Relaxed point defects in SnSi9 (Imm2)

Each is one defect in a periodic cell, named by the atoms that it adds and removes. Nearby atoms may have rearranged, and its site needn't be the most stable one. Unless it was free, the lattice is the bulk crystal's, which may come from another functional.

One interstitial Si atom (Si46Sn5, charge -4), loosely relaxed in r2SCAN:
51
Lattice="-7.8411 0 5.5555 1.9603 9.8148 2.7777 -3.9205 0 -11.111" pbc="T T T"
Si -5.839 2.156 -8.31
Si -4.004 5.917 -7.178
Si -7.815 2.174 -7.052
Si -3.893 2.376 -6.965
Si -3.699 9.805 -6.431
Sn -7.969 0.029 -5.595
Si -7.831 4.023 -5.608
Si -3.903 4.208 -5.567
Si -4.057 7.634 -5.623
Sn -3.942 0.372 -5.333
Si -1.849 9.294 -4.851
Si -2.009 6.958 -4.711
Si -5.882 3.937 -4.299
Si -9.765 3.986 -4.255
Si -5.937 7.661 -4.252
Si -1.951 3.98 -4.207
Si -6.012 0.021 -3.949
Si -1.913 0.029 -3.878
Si -5.884 5.78 -2.856
Si -9.793 2.139 -2.767
Si -5.918 2.068 -2.808
Si -1.933 2.072 -2.752
Si -9.787 5.851 -2.804
Si -1.951 5.811 -2.708
Si -3.946 2.112 -1.502
Si -7.844 2.197 -1.459
Si -7.791 5.807 -1.515
Si -3.966 5.902 -1.479
Si 0.023 5.923 -1.448
Si -7.951 9.8 -0.974
Sn -7.882 0.002 -0.062
Si -3.954 3.989 -0.087
Si -7.748 7.625 -0.075
Sn 0.002 0.033 0.004
Si -7.838 4.012 0.016
Si 0.026 4.038 -0.021
Si -3.931 7.781 -0.024
Si 0.009 7.777 0.019
Sn -3.754 0.021 0.05
Si -1.988 3.927 1.215
Si -5.876 3.938 1.31
Si -5.872 7.638 1.31
Si -1.977 7.721 1.287
Si -5.86 0.012 1.522
Si -2.008 5.797 2.635
Si -5.863 2.049 2.743
Si -5.874 5.811 2.766
Si -7.807 2.178 4.101
Si -3.911 5.895 4.057
Si -3.935 7.782 5.499
Si -5.869 7.709 6.858

One interstitial Si atom (Si46Sn5, charge +1, atomic moments summing to 0.3 μB), loosely relaxed in r2SCAN:
51
Lattice="-7.8411 0 5.5555 1.9603 9.8148 2.7777 -3.9205 0 -11.111" pbc="T T T"
Si -5.801 2.043 -8.323
Si -7.839 2.134 -7.027
Si -3.861 2.136 -6.992
Si -3.912 5.843 -6.993
Si -3.813 9.776 -6.765
Si -7.828 3.992 -5.561
Si -3.909 3.977 -5.554
Si -3.848 7.706 -5.559
Si -9.806 3.908 -4.228
Si -5.863 3.915 -4.218
Si -1.954 3.911 -4.229
Si -1.916 7.632 -4.212
Si -5.863 7.687 -4.249
Si -9.775 2.039 -2.787
Si -5.857 2.037 -2.785
Si -1.963 2.029 -2.805
Si -9.804 5.781 -2.787
Si -5.877 5.785 -2.783
Si -1.951 5.775 -2.78
Sn -1.958 9.791 -2.802
Sn -5.88 9.802 -2.666
Si -7.814 2.154 -1.486
Si -3.906 2.17 -1.485
Si -7.838 5.873 -1.456
Si -3.916 5.87 -1.448
Si 0.009 5.869 -1.448
Si 0.006 9.8 -1.179
Si -7.89 9.802 -1.14
Si -3.875 9.798 -1.132
Si -7.834 3.988 -0.03
Si -3.905 3.989 -0.012
Si 0.007 3.99 -0.01
Si -7.824 7.735 -0.017
Si -3.898 7.739 -0.012
Si 0.013 7.749 -0.03
Si -5.881 3.924 1.305
Si -1.948 3.914 1.333
Si -5.862 7.645 1.298
Si -1.935 7.624 1.307
Si -3.892 0.078 2.744
Sn -5.944 9.809 2.682
Sn -1.95 9.813 2.657
Si -5.923 2.073 2.768
Si -5.879 5.795 2.756
Si -1.947 5.788 2.778
Si -7.873 2.168 4.08
Si -3.918 5.853 4.099
Si -4.004 9.795 4.363
Si -3.953 7.714 5.547
Si -5.894 7.614 6.867
Sn -5.803 9.804 8.21

One interstitial Si atom (Si46Sn5, charge -1, atomic moments summing to 0.3 μB), relaxed in r2SCAN:
51
Lattice="-7.8411 0 5.5555 1.9603 9.8148 2.7777 -3.9205 0 -11.111" pbc="T T T"
Si -4.842 0.005 -8.687
Si -5.839 2.091 -8.287
Si -7.841 2.115 -7.02
Si -3.921 6.039 -7.027
Si -3.929 2.27 -6.913
Si -7.838 3.988 -5.6
Sn -8.013 0.052 -5.457
Sn -3.943 0.059 -5.544
Si -3.925 4.116 -5.547
Si -3.958 7.761 -5.346
Si -9.787 3.942 -4.212
Si -5.893 3.937 -4.232
Si -1.976 3.977 -4.211
Si -5.963 7.727 -4.153
Si -1.96 7.683 -4.135
Si -5.939 0.025 -3.978
Si -1.966 0.017 -3.933
Si -10.123 0.036 -3.826
Si -5.889 2.053 -2.785
Si -1.973 2.079 -2.815
Si -9.778 5.843 -2.792
Si -5.91 5.809 -2.794
Si -9.842 2.095 -2.732
Si -1.941 5.803 -2.741
Si -7.851 2.149 -1.457
Si -3.92 2.185 -1.471
Si -3.945 5.889 -1.47
Si -7.842 5.895 -1.421
Si 0.01 5.918 -1.417
Sn -3.996 0.02 -0.1
Si -3.98 7.771 -0.079
Sn -7.855 0.006 -0.01
Si -7.856 4 -0.011
Si -3.914 4.019 -0.02
Si 0.02 4.033 -0.004
Si -7.891 7.76 0.028
Si -0.028 7.796 0.01
Si -2.061 7.687 1.238
Si -1.948 3.929 1.331
Si -5.882 3.953 1.315
Si -5.903 7.689 1.303
Si -5.878 0.006 1.594
Si -5.855 2.068 2.728
Si -1.96 5.843 2.713
Si -5.888 5.831 2.755
Si -0.001 8.559 3.411
Si -7.844 2.276 3.997
Si -3.9 5.871 4.066
Sn -7.773 0.065 5.258
Si -3.89 7.735 5.491
Si -5.849 7.642 6.801

Sn in place of one Si atom (Si89Sn11, charge +2), relaxed in r2SCAN:
100
Lattice="1.9603 -9.8148 8.3332 7.8411 0 -11.111 5.8808 9.8148 8.3332" pbc="T T T"
Si 7.845 -2.146 -7.016
Si 7.85 2.093 -7.023
Si 7.843 -4.008 -5.583
Sn 7.817 -0.024 -5.569
Si 9.806 -3.939 -4.245
Si 9.801 3.923 -4.24
Si 5.849 -0.005 -3.969
Si 9.794 -0.006 -3.977
Si 9.798 -5.816 -2.798
Si 5.856 -2.056 -2.82
Si 9.802 -2.051 -2.827
Si 5.86 2.05 -2.825
Si 9.798 2.04 -2.825
Si 9.813 5.782 -2.764
Si 7.831 -2.198 -1.514
Si 11.769 -2.204 -1.514
Si 3.919 -2.15 -1.468
Si 3.924 2.142 -1.467
Si 7.826 2.191 -1.513
Si 11.76 2.19 -1.504
Si 7.85 -5.89 -1.433
Si 11.764 5.887 -1.418
Sn 7.755 -0.003 -0.221
Sn 11.867 -0.009 -0.221
Si 7.844 -7.784 -0.008
Si 3.917 -3.994 -0.011
Si 7.845 -4.007 -0.013
Si 11.766 -4.021 -0.028
Sn 0.042 0.001 -0.01
Sn 3.988 -0.003 -0.048
Si 7.835 4.002 -0.013
Si 11.765 4 -0.001
Si 11.759 7.778 0.001
Si 5.878 -7.67 1.31
Si 9.808 -3.989 1.323
Si 5.882 -3.923 1.324
Si 5.88 3.93 1.334
Si 13.724 3.917 1.335
Si 9.794 3.988 1.33
Si 9.796 7.708 1.32
Si 2.027 -0.01 1.61
Si 5.961 0 1.656
Sn 9.801 0.002 1.695
Si 13.637 -0.009 1.664
Si 9.806 -5.869 2.739
Si 5.879 -5.815 2.745
Si 5.905 -2.062 2.778
Si 13.706 -2.072 2.785
Si 1.972 -2.05 2.774
Si 1.976 2.032 2.767
Si 5.9 2.065 2.778
Si 13.707 2.056 2.791
Si 5.876 5.821 2.761
Si 9.797 5.861 2.755
Si 9.815 -2.232 2.874
Si 9.802 2.235 2.878
Si 3.921 -5.893 4.093
Si 7.841 -5.891 4.079
Si 3.929 -2.137 4.102
Si 3.928 2.13 4.103
Si 7.839 5.898 4.104
Si 11.759 5.881 4.094
Si 7.829 -2.172 4.153
Si 11.782 -2.174 4.164
Si 7.821 2.171 4.159
Si 11.778 2.164 4.161
Si 3.908 -7.767 5.544
Si 3.934 -4.01 5.521
Sn 3.923 -0.003 5.54
Sn 7.85 0 5.546
Si 3.926 3.999 5.53
Si 7.841 -4.038 5.553
Sn 11.775 -0.004 5.557
Si 7.833 4.036 5.565
Si 11.767 4.023 5.572
Si 7.82 7.769 5.55
Si 1.964 -7.682 6.885
Si 5.88 -3.954 6.883
Si 9.799 -3.929 6.9
Si 9.795 3.931 6.906
Si 5.873 3.951 6.892
Si 5.876 7.679 6.891
Si 5.879 -0.001 7.144
Si 9.806 -0.001 7.154
Si 13.755 -0.005 7.15
Si 5.882 -5.827 8.319
Si 5.897 -2.058 8.286
Si 9.799 -2.035 8.325
Si 9.795 2.036 8.326
Si 5.888 2.055 8.292
Si 5.869 5.823 8.332
Si 7.831 -2.15 9.646
Si 7.826 2.145 9.646
Si 3.92 -5.91 9.656
Si 7.84 5.893 9.668
Sn 7.773 -0.002 11.066
Sn 11.705 0.021 11.09
Si 7.834 3.994 11.09
Si 5.875 -3.934 12.437
Si 9.743 -0.001 12.73

Sn in place of one Si atom (Si89Sn11, charge +1, atomic moments summing to 0.6 μB), relaxed in r2SCAN:
100
Lattice="1.9603 -9.8148 8.3332 7.8411 0 -11.111 5.8808 9.8148 8.3332" pbc="T T T"
Si 7.843 -2.147 -7.014
Si 7.843 2.098 -7.017
Si 7.841 -4.007 -5.582
Sn 7.83 -0.022 -5.566
Si 9.804 -3.934 -4.237
Si 9.802 3.92 -4.234
Si 5.864 -0.004 -3.965
Si 9.8 -0.006 -3.971
Si 9.799 -5.816 -2.798
Si 5.864 -2.054 -2.811
Si 9.803 -2.048 -2.811
Si 9.801 2.038 -2.81
Si 5.862 2.051 -2.815
Si 9.815 5.788 -2.769
Si 7.831 -2.181 -1.502
Si 11.774 -2.186 -1.504
Si 3.919 -2.143 -1.463
Si 3.92 2.138 -1.462
Si 7.826 2.177 -1.503
Si 11.77 2.174 -1.498
Si 7.849 -5.885 -1.433
Si 11.768 5.886 -1.423
Sn 7.739 0 -0.175
Sn 11.874 -0.007 -0.175
Si 7.843 -7.778 -0.011
Si 3.919 -3.992 -0.015
Si 7.846 -3.999 -0.011
Si 11.766 -4.012 -0.025
Sn 0.02 0.002 -0.012
Sn 3.944 -0.002 -0.026
Si 7.834 3.999 -0.015
Si 11.769 3.996 -0.008
Si 11.762 7.78 -0.004
Si 5.878 -7.668 1.311
Si 9.808 -3.982 1.33
Si 5.881 -3.92 1.328
Si 5.878 3.928 1.335
Si 13.726 3.915 1.334
Si 9.797 3.98 1.328
Si 9.8 7.708 1.318
Si 1.986 -0.009 1.604
Si 5.912 0 1.626
Sn 9.804 0 1.648
Si 13.692 -0.006 1.628
Si 9.803 -5.863 2.746
Si 5.877 -5.81 2.746
Si 9.799 5.858 2.749
Si 5.896 -2.051 2.775
Si 13.714 -2.058 2.777
Si 1.967 -2.046 2.774
Si 1.966 2.032 2.77
Si 13.714 2.048 2.78
Si 5.891 2.055 2.773
Si 5.879 5.823 2.757
Si 9.81 -2.214 2.869
Si 9.801 2.216 2.868
Si 3.92 -5.893 4.099
Si 7.836 -5.892 4.087
Si 7.827 -2.171 4.141
Si 11.784 -2.171 4.147
Si 3.927 -2.138 4.099
Si 3.924 2.131 4.099
Si 7.821 2.17 4.143
Si 11.779 2.164 4.144
Si 7.841 5.903 4.104
Si 11.757 5.884 4.096
Si 3.913 -7.767 5.545
Si 3.927 -4.005 5.525
Sn 3.924 -0.002 5.541
Sn 7.848 0.001 5.541
Sn 11.767 -0.003 5.548
Si 3.925 3.998 5.531
Si 7.832 7.777 5.549
Si 7.836 -4.032 5.552
Si 7.834 4.033 5.556
Si 11.771 4.022 5.564
Si 1.961 -7.681 6.88
Si 5.879 -3.95 6.886
Si 9.801 -3.929 6.896
Si 5.878 3.948 6.889
Si 9.798 3.931 6.898
Si 5.878 7.68 6.883
Si 5.882 -0.001 7.143
Si 9.803 0.001 7.149
Si 13.737 -0.002 7.147
Si 5.877 -5.826 8.321
Si 5.896 -2.056 8.294
Si 9.802 -2.034 8.323
Si 9.799 2.04 8.322
Si 5.891 2.055 8.296
Si 5.874 5.824 8.326
Si 7.838 -2.142 9.646
Si 7.834 2.14 9.646
Si 3.917 -5.906 9.663
Si 7.841 5.893 9.668
Sn 7.82 0.001 11.084
Sn 11.737 0.021 11.094
Si 7.838 3.996 11.087
Si 5.879 -3.93 12.439
Si 9.779 0.003 12.719
